Crystal record: MoFe3B4 (P-1)

This crystal was derived from MoMn3B4 (Pm; itself a constructed crystal) by replacing Mn by Fe, then rearranging the Fe and Mo atoms into a pattern of space group P1.

Method
We optimised the atoms and lattice with plane-wave r2SCAN in VASP, keeping the symmetry. For comparison we relaxed it with PBEsol (VASP) and the machine-learned potential MACE-MPA-0.

Computing times, on virtual CPUs of a shared Intel Xeon server
Method | k-points | One run
r2SCAN (VASP) | 7×7×7 | not given
PBEsol (VASP) | 7×7×7 | not given
MACE-MPA-0 | n/a | 1.1 s on 1 CPU
PBEsol+DMFT (w2dynamics) | 8×8×6 | 25 min on 16 CPUs
One run is the wall time to compute the 16-atom cell from scratch, at fixed geometry with those k-points, plus any analysis of its bands, orbitals and charges, which differs between methods. DMFT's k-points and times are for primitive cells, which can have fewer atoms, and one run covers its bands and all the iterations of its loop.

r2SCAN tends to overstate a metal's moments. The spins were started parallel, and another order may lie lower.

Structure
data_MoFe3B4
_symmetry_space_group_name_H-M 'P-1'
_symmetry_Int_Tables_number 2
_cell_length_a 5.171
_cell_length_b 5.184
_cell_length_c 6.406
_cell_angle_alpha 106.05
_cell_angle_beta 104.41
_cell_angle_gamma 109.85
loop_
_atom_site_label
_atom_site_fract_x
_atom_site_fract_y
_atom_site_fract_z
B1 0.1665 0.5568 0.4661
B2 0.6588 0.0531 0.4685
B3 0.4421 0.3369 0.0331
B4 0.0523 0.1619 0.97
Fe1 0.7701 0.1511 0.1736
Fe2 0.2659 0.6539 0.1691
Fe3 0.3472 0.2187 0.3113
Mo1 0.1583 0.2779 0.6774

Properties
Property | r2SCAN | PBEsol | MACE-MPA-0
Formation energy (eV/atom) | −0.259 | −0.374 | −0.332
Spin moment per atom (μB) | 0.92 | 0.52 | n/a
Volume per atom (Å³) | 8.98 | 8.51 | 8.56
Bulk modulus (GPa) | n/a | n/a | 244

It has no band gap in r2SCAN, and the states at the Fermi level are mainly Fe d. Dynamical mean-field theory (PBEsol+DMFT in w2dynamics; U = 6.6 eV and J = 0.82 eV on Fe d; U = 3.2 eV and J = 0.53 eV on Mo d) describes the paramagnet at 600 K. Such results depend on U and J. The paramagnet is a metal whose quasiparticles are damped, so its mass enhancement is rough. It has a mass enhancement of 2.5 and unscreened d moments of up to 1.3 μB.

Stability
At 0 K, MACE-MPA-0 finds no imaginary vibration in a supercell of 64 atoms. In r2SCAN another ordering, of space group Pm, lies 32 meV/atom lower.